Relaxed surfaces of La2NiO4 (P42/ncm)

Miller indices refer to the conventional cell with roughly a = 5.5 Å, c = 12.5 Å. A slab's termination, or an adsorbate's site, needn't be the most stable one. Unless it was free, the lattice is the bulk crystal's, which may come from another functional.

A (100) slab (16 La, 8 Ni and 32 O atoms), relaxed in r2SCAN with the first 24 atoms held:
56
Lattice="5.5187 0 0 0 12.4525 0 0 0 26.6773" pbc="T T F"
O 0.187 2.206 11.772
O 2.572 8.433 11.772
La 2.709 1.697 11.909
La 0.05 7.923 11.909
Ni 0 0 11.959
La 5.468 4.529 12.009
Ni 2.759 6.226 11.959
La 2.81 10.755 12.009
O 2.947 4.02 12.146
O 5.331 10.246 12.146
O 1.38 0 13.339
O 4.139 0.212 13.339
O 1.38 6.226 13.339
O 4.139 6.438 13.339
O 5.331 4.02 14.531
O 2.947 10.246 14.531
Ni 2.759 0 14.718
La 2.81 4.529 14.668
Ni 0 6.226 14.718
La 5.468 10.755 14.668
La 0.05 1.697 14.769
La 2.709 7.923 14.769
O 2.572 2.206 14.906
O 0.187 8.433 14.906
O 4.674 0.037 8.103
O 3.604 6.263 8.103
Ni 5.335 6.203 9.163
Ni 2.943 12.429 9.163
La 0.04 1.758 9.325
La 2.873 4.477 9.289
La 2.719 7.984 9.325
La 5.405 10.703 9.289
O 2.639 2.097 9.406
O 5.287 4.093 9.367
O 0.121 8.323 9.407
O 2.991 10.319 9.367
O 1.43 6.074 10.414
O 1.329 12.301 10.414
O 4.072 0.037 10.715
O 4.206 6.263 10.715
O 1.439 6.023 15.968
O 1.321 12.249 15.968
O 4.099 0.075 16.259
O 4.179 6.301 16.259
O 0.237 2.142 17.203
O 2.522 8.368 17.203
La 2.672 1.789 17.371
O 2.96 4.13 17.414
La 5.47 4.504 17.379
La 0.088 8.015 17.371
O 5.318 10.356 17.414
La 2.808 10.73 17.379
Ni 2.571 6.168 17.519
Ni 0.188 12.394 17.519
O 0.844 6.189 18.572
O 1.915 12.416 18.572

A (100) slab (16 La, 8 Ni and 32 O atoms), relaxed in r2SCAN with the first 24 atoms held:
56
Lattice="5.5187 0 0 0 12.4525 0 0 0 26.6773" pbc="T T F"
O 0.187 2.206 11.772
O 2.572 8.433 11.772
La 2.709 1.697 11.909
La 0.05 7.923 11.909
Ni 0 0 11.959
La 5.468 4.529 12.009
Ni 2.759 6.226 11.959
La 2.81 10.755 12.009
O 2.947 4.02 12.146
O 5.331 10.246 12.146
O 1.38 0 13.339
O 4.139 0.212 13.339
O 1.38 6.226 13.339
O 4.139 6.438 13.339
O 5.331 4.02 14.531
O 2.947 10.246 14.531
Ni 2.759 0 14.718
La 2.81 4.529 14.668
Ni 0 6.226 14.718
La 5.468 10.755 14.668
La 0.05 1.697 14.769
La 2.709 7.923 14.769
O 2.572 2.206 14.906
O 0.187 8.433 14.906
O 4.661 0.058 8.103
O 1.908 6.169 8.105
Ni 0.177 6.167 9.161
Ni 2.934 12.427 9.162
La 0.031 1.78 9.315
O 5.316 4.118 9.286
La 2.801 4.484 9.296
La 2.661 7.992 9.319
O 2.98 10.329 9.345
La 5.401 10.723 9.291
O 2.607 2.112 9.426
O 0.201 8.348 9.453
O 4.09 6.289 10.421
O 1.322 12.299 10.413
O 4.067 0.034 10.714
O 1.317 6.033 10.71
O 4.067 6.26 15.964
O 1.317 12.259 15.967
O 4.09 0.062 16.256
O 1.322 6.073 16.264
O 0.201 2.121 17.224
O 2.98 4.102 17.333
O 2.607 8.338 17.251
La 2.661 1.765 17.358
La 5.401 4.496 17.386
La 0.031 8.006 17.362
O 5.316 10.344 17.391
La 2.801 10.71 17.382
Ni 2.934 6.201 17.516
Ni 0.177 12.393 17.516
O 4.661 6.284 18.574
O 1.908 12.396 18.572

A (100) slab (16 La, 8 Ni and 32 O atoms), relaxed in r2SCAN:
56
Lattice="5.5187 0 0 0 12.4525 0 0 0 26.7779" pbc="T T F"
La 3.07 10.88 8.072
La 2.436 1.973 8.255
O 3.069 4.029 8.308
Ni 3.175 5.863 8.289
O 5.028 10.275 8.252
O 4.001 0.523 8.859
O 1.291 0.125 9.1
O 4.269 7.009 9.1
O 1.701 6.274 9.431
O 2.826 10.381 10.278
Ni 2.708 0.081 10.525
Ni 0.068 6.549 10.476
La 0.077 10.721 10.46
O 2.448 2.179 10.666
La 2.766 7.963 10.701
La 5.437 1.645 10.813
La 2.763 4.527 10.83
O 5.184 3.857 11.029
O 0.269 8.53 11.033
O 4.121 6.34 11.928
O 4.138 12.409 11.889
O 1.397 12.321 11.995
O 1.291 6.134 12.064
O 2.654 8.416 13.239
La 5.414 4.55 13.301
O 0.098 2.129 13.38
O 2.858 4.101 13.395
Ni 2.743 6.329 13.396
La 0.055 7.95 13.356
La 2.814 10.732 13.416
Ni 5.502 12.354 13.379
La 2.654 1.68 13.473
O 5.413 10.267 13.535
O 4.05 0.096 14.711
O 4.157 6.362 14.779
O 1.361 12.343 14.847
O 1.379 6.276 14.886
O 2.425 2.372 15.747
O 3.029 10.152 15.741
La 0.003 1.703 15.944
La 2.678 4.585 15.961
O 5.208 4.051 16.108
La 0.006 10.72 16.072
Ni 5.468 6.149 16.25
La 2.838 7.962 16.314
Ni 2.827 12.134 16.297
O 0.067 8.302 16.498
O 4.46 12.409 17.343
O 4.051 6.105 17.673
O 1.51 11.672 17.674
O 1.241 5.705 17.918
Ni 0.415 0.367 18.485
O 0.31 2.2 18.467
La 5.194 4.256 18.518
O 2.271 8.405 18.524
La 0.313 7.802 18.703

A (112) slab (32 La, 16 Ni and 64 O atoms), relaxed in r2SCAN with the first 46 atoms held:
112
Lattice="7.8046 0 0 0 14.6962 0 0 0 29.3799" pbc="T T F"
O 0 11.744 12.09
La 3.902 4.931 12.196
La 1.88 1.533 12.285
La 5.925 1.533 12.285
O 2.216 9.312 12.555
O 5.588 9.312 12.555
O 1.951 6.407 13.037
O 5.853 6.407 13.037
Ni 0 13.755 13.037
O 1.951 13.755 13.037
Ni 3.902 13.755 13.037
O 5.853 13.755 13.037
O 2.216 3.501 13.518
O 5.588 3.501 13.518
La 1.88 11.281 13.789
La 5.925 11.281 13.789
La 3.902 7.883 13.878
O 0 1.069 13.984
La 0 7.807 13.998
O 3.902 0.787 14.433
O 0 5.191 14.577
O 3.902 12.539 14.577
Ni 1.951 5.371 14.69
Ni 5.853 5.371 14.69
O 3.902 5.55 14.803
O 0 12.898 14.803
O 0 9.954 14.947
La 3.902 2.934 15.382
O 3.902 9.672 15.396
La 0 2.859 15.502
La 2.022 14.157 15.591
La 5.782 14.157 15.591
O 1.686 7.24 15.862
O 6.119 7.24 15.862
O 1.951 4.334 16.343
O 5.853 4.334 16.343
Ni 0 11.682 16.343
O 1.951 11.682 16.343
Ni 3.902 11.682 16.343
O 5.853 11.682 16.343
O 1.686 1.429 16.825
O 6.119 1.429 16.825
La 2.022 9.208 17.095
La 5.782 9.208 17.095
La 0 5.81 17.184
O 3.902 13.693 17.29
O 3.902 4.791 8.087
O 0 9.259 8.093
O 3.903 9.31 8.095
Ni 1.961 9.699 8.247
Ni 5.844 9.699 8.247
O 0 3.127 8.314
La 3.903 6.946 8.918
La 2.081 3.536 9.032
La 5.725 3.536 9.031
La 0 7.024 9.023
O 3.902 13.837 9.193
O 1.944 8.234 9.553
O 5.861 8.234 9.554
O 1.953 1.237 9.724
O 5.852 1.237 9.724
O 1.899 11.078 9.657
O 5.907 11.078 9.658
Ni 3.902 1.021 9.759
Ni 0 1.45 9.751
O 1.696 5.548 10.238
O 6.109 5.548 10.238
La 2.094 13.303 10.442
La 5.711 13.303 10.442
La 0 10.004 10.623
La 3.902 9.986 10.638
O 3.903 3.104 10.741
O 0 14.625 11.12
O 0 2.857 11.213
O 3.902 7.257 11.289
Ni 1.96 7.452 11.383
Ni 5.845 7.453 11.383
O 0 7.598 11.427
O 3.902 0.362 11.58
O 3.902 12.055 11.737
La 0 4.979 12.103
La 3.902 5.768 17.225
O 0 13.386 17.594
O 0 10.331 17.774
O 3.902 3.209 17.956
Ni 1.943 3.284 18.044
Ni 5.862 3.283 18.044
O 0 3.416 18.074
O 3.902 10.818 18.171
O 3.903 7.865 18.323
La 0 0.733 18.747
O 0 7.68 18.679
La 3.902 0.744 18.808
La 1.803 12.203 18.899
La 6.001 12.203 18.899
O 2.05 5.269 18.962
O 5.755 5.269 18.962
Ni 3.902 9.472 19.529
O 1.993 14.36 19.511
O 5.812 14.36 19.511
Ni 0 9.711 19.611
O 2.003 9.467 19.73
O 5.801 9.468 19.731
O 1.962 2.646 20.065
O 5.842 2.646 20.065
O 0 11.595 20.146
La 3.902 3.996 20.317
La 1.888 7.143 20.323
La 5.916 7.143 20.323
La 0 3.906 20.372
O 3.902 6.173 21.127
O 0 6.055 21.219

A (111) slab (24 La, 12 Ni and 48 O atoms), relaxed in r2SCAN with the first 36 atoms held:
84
Lattice="7.8046 0 0 3.9023 13.0496 0 0 0 26.4678" pbc="T T F"
O 3.902 1.423 11.2
O 3.902 9.93 11.544
O 1.951 3.608 11.607
Ni 3.902 3.608 11.607
O 5.853 3.608 11.607
Ni 7.805 3.608 11.607
Ni 5.853 10.132 11.607
Ni 9.756 10.132 11.607
O 7.805 10.335 11.671
O 3.902 5.792 12.014
O 5.588 12.238 12.267
O 10.021 12.238 12.267
O 7.805 5.634 12.52
La 7.805 7.951 12.894
La 2.022 1.405 12.961
La 5.782 1.405 12.961
La 3.902 7.908 13.029
O 7.805 2.822 13.406
O 3.902 3.226 13.532
O 5.853 9.549 13.469
O 9.756 9.549 13.469
La 3.902 11.19 13.909
La 1.88 4.644 13.976
La 5.925 4.644 13.976
La 7.805 11.147 14.044
O 3.902 0.414 14.418
O 2.216 6.86 14.671
O 5.588 6.86 14.671
O 7.805 0.256 14.924
O 1.951 2.441 15.331
Ni 3.902 2.441 15.331
O 5.853 2.441 15.331
Ni 7.805 2.441 15.331
O 7.805 8.763 15.267
Ni 5.853 8.965 15.331
Ni 9.756 8.965 15.331
O 3.902 11.156 7.945
O 1.95 4.63 7.965
O 5.855 4.631 7.966
Ni 3.902 5.009 8.007
Ni 7.805 5.065 7.987
O 7.805 11.176 7.958
Ni 5.851 11.574 7.996
Ni 9.758 11.574 7.996
O 7.805 6.784 8.93
O 1.969 0.241 8.992
O 5.835 0.241 8.992
O 3.902 6.751 8.993
La 3.903 9.1 9.318
La 1.904 2.541 9.366
La 5.901 2.541 9.366
La 7.805 9.033 9.384
O 3.903 3.858 9.614
O 5.849 10.487 9.636
O 9.761 10.487 9.636
O 7.805 4.082 9.679
La 1.974 5.85 10.228
La 5.831 5.85 10.228
La 7.804 12.349 10.192
La 3.902 12.386 10.275
O 7.804 1.61 10.847
O 6.064 8.063 11.03
O 9.544 8.063 11.031
O 3.902 9.081 15.341
O 7.805 4.584 15.705
O 5.978 11.069 15.81
O 9.632 11.069 15.81
O 3.902 4.487 15.959
La 3.902 6.701 16.641
La 1.905 0.19 16.717
La 5.9 0.189 16.717
La 7.804 6.722 16.761
O 3.902 2.107 17.441
O 7.804 2.199 17.442
O 5.864 8.694 17.439
O 9.745 8.694 17.439
La 7.805 10.12 17.425
La 1.984 3.568 17.453
La 5.82 3.568 17.454
La 3.902 10.058 17.469
O 1.911 5.752 17.728
O 5.893 5.751 17.728
O 7.805 12.289 17.725
O 3.902 12.25 17.772

A (001) slab (8 La, 4 Ni and 16 O atoms), relaxed in r2SCAN:
28
Lattice="5.5187 0 0 0 5.5187 0 0 0 26.2791" pbc="T T F"
O 5.225 2.988 7.826
O 3.028 5.187 7.826
La 2.85 2.81 8.248
La 5.359 5.32 8.231
O 1.19 1.15 9.7
Ni 0.002 2.708 9.937
Ni 2.747 5.482 9.94
O 3.956 1.512 9.966
O 1.553 3.916 9.964
O 4.294 4.254 10.198
La 0.097 0.06 11.706
La 2.742 2.705 11.72
O 2.555 0.17 12.201
O 0.21 2.522 12.197
O 2.97 2.976 14.059
O 5.314 5.328 14.054
La 5.501 2.793 14.536
La 2.857 5.438 14.549
O 1.534 1.244 16.057
Ni 5.507 0.016 16.315
O 4.312 1.582 16.291
Ni 2.762 2.79 16.318
O 1.197 3.986 16.289
O 3.949 4.348 16.555
La 2.6 0.178 18.024
La 0.09 2.688 18.007
O 0.269 0.311 18.429
O 2.466 2.51 18.429

A (113) slab (32 La, 16 Ni and 64 O atoms), relaxed in r2SCAN:
112
Lattice="7.8046 0 0 3.9023 17.0914 0 0 0 27.0126" pbc="T T F"
O 5.784 14.454 7.87
O 4.024 2.574 8.335
O 9.746 16.601 8.35
O 1.772 0 8.454
O 7.812 8.175 8.461
O 3.885 8.358 8.452
La 7.565 15.664 8.689
La 3.997 15.577 8.859
La 2.017 7.058 9.109
La 5.787 7.101 9.06
Ni 3.966 4.342 9.203
O 1.939 4.626 9.196
O 5.908 4.757 9.201
O 3.824 12.979 9.338
Ni 5.858 13.193 9.252
O 7.883 13.268 9.304
La 5.709 1.579 9.437
Ni 7.812 4.604 9.403
La 2.119 1.911 9.471
Ni 9.737 13.163 9.506
La 7.795 10.155 9.645
La 3.916 10.386 9.59
O 7.724 2.952 10.346
O 9.694 11.426 10.339
O 5.918 11.496 10.316
O 3.908 0.269 10.544
O 3.889 6.216 10.662
O 5.977 8.693 10.739
O 9.618 8.672 10.758
O 3.92 3.375 10.87
O 7.865 5.951 10.883
O 11.635 17.03 10.877
O 5.853 14.406 10.968
O 9.75 14.318 11.114
La 5.895 4.357 11.82
La 7.756 13.016 11.8
La 1.949 4.383 11.88
La 3.92 13.022 11.872
Ni 7.795 1.802 11.999
O 1.937 1.86 12.046
O 3.9 10.32 11.971
Ni 5.85 10.387 12.04
Ni 3.897 1.83 12.084
O 5.851 1.839 12.1
Ni 9.755 10.369 12.056
O 7.803 10.456 12.127
La 9.799 16.347 12.347
La 5.771 16.383 12.318
La 3.918 7.759 12.402
La 7.802 7.766 12.402
O 3.872 0.396 13.413
O 7.831 3.645 13.361
O 3.947 14.784 13.378
O 2.08 6.129 13.519
O 5.719 6.16 13.45
O 5.853 9.083 13.502
O 9.756 9.062 13.511
O 5.724 12.017 13.494
O 7.835 0.658 13.6
O 3.857 3.362 13.635
O 9.89 11.986 13.562
O 7.778 14.5 13.651
La 3.887 10.387 14.61
La 7.807 10.379 14.61
La 2.034 1.762 14.694
La 5.81 1.799 14.665
O 7.806 7.689 14.885
Ni 3.908 16.316 14.928
O 9.758 16.306 14.912
Ni 1.954 7.758 14.972
O 3.904 7.825 15.042
Ni 5.854 7.777 14.957
O 5.867 16.285 14.966
Ni 7.814 16.343 15.014
La 3.885 5.124 15.14
La 5.856 13.763 15.132
La 7.853 5.129 15.212
La 9.714 13.788 15.193
O 5.86 3.827 15.898
O 1.952 3.739 16.044
O 3.975 1.115 16.136
O 7.744 12.194 16.13
O 3.885 14.77 16.143
O 5.991 9.473 16.255
O 9.632 9.453 16.273
O 3.916 11.93 16.35
O 7.799 0.785 16.469
O 1.887 6.65 16.697
O 5.915 6.719 16.674
O 7.885 15.194 16.667
La 3.889 7.759 17.422
La 7.814 7.991 17.368
Ni 5.872 4.983 17.507
La 5.686 16.234 17.541
Ni 7.797 13.541 17.609
La 9.9 16.567 17.576
O 7.726 4.878 17.708
O 3.98 5.166 17.675
Ni 1.947 4.952 17.76
O 9.701 13.389 17.812
O 5.866 13.519 17.816
Ni 3.839 13.804 17.809
La 5.788 11.088 17.903
La 9.822 11.044 17.953
La 3.807 2.569 18.154
La 8.044 2.482 18.323
O 2.13 1.054 18.558
O 3.919 9.787 18.561
O 7.797 9.97 18.552
O 5.863 1.545 18.663
O 3.78 15.571 18.677
O 2.02 3.691 19.142

A (111) slab (48 La, 24 Ni and 96 O atoms), relaxed in r2SCAN:
168
Lattice="13.6206 0 0 -4.472 14.9548 0 0 0 26.8112" pbc="T T F"
O 5.323 5.641 7.386
O 2.961 13.134 7.36
O 12.504 1.73 7.738
O 9.152 12.908 7.726
La 0.24 0.077 8.476
La 6.03 3.988 8.615
La 4.996 7.416 8.614
La -3.101 11.469 8.63
La 3.773 11.501 8.555
La 2.754 14.934 8.562
La -0.774 3.674 8.661
La -1.826 7.594 8.742
O 9.205 0.711 9.443
O 5.839 11.96 9.421
O 2.345 0.709 9.511
O 1.25 4.424 9.48
O 8.076 4.468 9.542
O 9.702 6.97 9.524
O 0.181 8.196 9.47
O 6.973 8.16 9.52
O -0.997 11.951 9.454
Ni 11.251 1.342 9.583
O 4.013 3.235 9.639
Ni 3.178 5.003 9.642
O 1.745 10.724 9.643
Ni 0.948 12.526 9.61
Ni 7.903 12.541 9.565
O 0.65 14.463 9.626
Ni 4.358 1.306 9.667
O 10.786 3.294 9.738
Ni 10.012 5.06 9.682
O 2.881 6.947 9.659
Ni 8.912 8.741 9.666
Ni 2.207 8.807 9.684
O 8.58 10.645 9.708
O 7.531 14.476 9.795
O -2.478 9.34 10.041
O -1.42 5.803 10.086
O 4.222 9.426 10.085
O 6.486 1.929 10.235
O 5.411 5.678 10.301
O 3.167 13.181 10.253
O -3.615 13.018 10.431
O -0.349 2.087 10.455
La 6.401 10.112 10.92
La 8.681 2.549 10.972
La 1.871 2.564 11.023
La 0.779 6.327 11.008
La -0.351 10.107 10.985
La -1.494 13.837 11
La 5.399 13.837 10.954
La 7.584 6.342 11.063
O 10.85 1.217 11.548
O 0.728 12.444 11.548
O 7.507 12.421 11.532
O 4.116 1.238 11.586
O 2.963 4.954 11.576
O 9.848 5.031 11.611
O 1.908 8.711 11.591
O 8.778 8.674 11.598
La 11.786 3.45 12.141
La 4.974 3.519 12.098
La 3.866 7.233 12.126
La 2.732 11.035 12.077
La 9.513 11.061 12.096
La 1.621 14.747 12.062
La 8.437 14.741 12.11
La 10.675 7.26 12.209
O -0.787 7.944 12.715
O 6.004 7.967 12.704
O 4.912 11.543 12.714
O 1.456 0.419 12.775
O 8.22 0.435 12.803
O 0.281 4.237 12.823
O 7.108 4.194 12.801
O -1.898 11.557 12.791
Ni 3.456 1.034 13.406
Ni 10.267 1.034 13.406
O 2.89 2.906 13.415
O 9.708 2.914 13.413
Ni 2.325 4.775 13.416
Ni 9.174 4.789 13.435
O 1.761 6.643 13.412
O 8.563 6.644 13.443
Ni 1.22 8.511 13.406
Ni 8.031 8.511 13.406
O 0.68 10.379 13.399
O 7.499 10.378 13.368
Ni 0.116 12.247 13.395
Ni 6.887 12.233 13.376
O -0.449 14.116 13.396
O 6.354 14.107 13.398
O 5.457 1.648 14.036
O 12.313 1.632 14.009
O 4.339 5.465 14.02
O 2.16 12.785 13.988
O 8.953 12.828 14.01
O 11.15 5.479 14.097
O 3.228 9.078 14.096
O 10.057 9.055 14.108
La 5.386 9.762 14.602
La 0.819 2.275 14.749
La 7.624 2.281 14.701
La -0.291 5.987 14.734
La 6.549 5.961 14.715
La -1.426 9.789 14.685
La -2.534 13.503 14.713
La 4.275 13.572 14.67
O 2.796 0.83 15.225
O 0.533 8.311 15.22
O 7.283 8.348 15.213
O 6.213 11.991 15.2
O -0.523 12.068 15.235
O 9.683 0.85 15.263
O 1.713 4.578 15.264
O 8.554 4.601 15.279
La 8.477 10.679 15.748
La 3.935 3.185 15.811
La 2.792 6.915 15.827
La 1.662 10.695 15.803
La 0.57 14.458 15.789
La 7.381 14.473 15.839
La 10.662 3.185 15.857
La 9.66 6.91 15.891
O 6.056 4.004 16.381
O 2.79 14.935 16.356
O -2.97 11.344 16.511
O 0.426 0.139 16.577
O -0.727 3.841 16.558
O -1.782 7.596 16.726
O 3.86 11.219 16.725
O 4.918 7.682 16.771
O 8.53 2.546 17.016
Ni 2.555 0.761 17.144
O 7.481 6.377 17.104
Ni 0.234 8.215 17.128
Ni 7.15 8.28 17.145
Ni 6.049 11.962 17.129
O 5.275 13.728 17.073
Ni 9.282 0.725 17.228
O 1.791 2.559 17.185
Ni 1.493 4.496 17.201
Ni 8.158 4.481 17.246
O 0.695 6.298 17.168
O -0.44 10.075 17.152
Ni -0.737 12.019 17.169
O -1.572 13.787 17.172
O 4.567 1.358 17.3
O 2.26 8.826 17.342
O 9.089 8.862 17.291
O 6.359 10.051 17.287
O 1.191 12.598 17.331
O 7.985 12.554 17.27
O 11.328 1.356 17.368
O 3.438 5.071 17.358
O 10.222 5.062 17.39
La 4.267 9.428 18.069
La -0.313 2.088 18.249
La 5.541 5.553 18.181
La -2.555 9.606 18.197
La -3.59 13.033 18.196
La 3.214 13.348 18.151
La 6.672 1.99 18.336
La -1.333 5.521 18.256
O 8.03 0.337 19.074
O 6.909 4.114 19.085
O -2.883 11.381 19.425
O -0.52 3.888 19.452
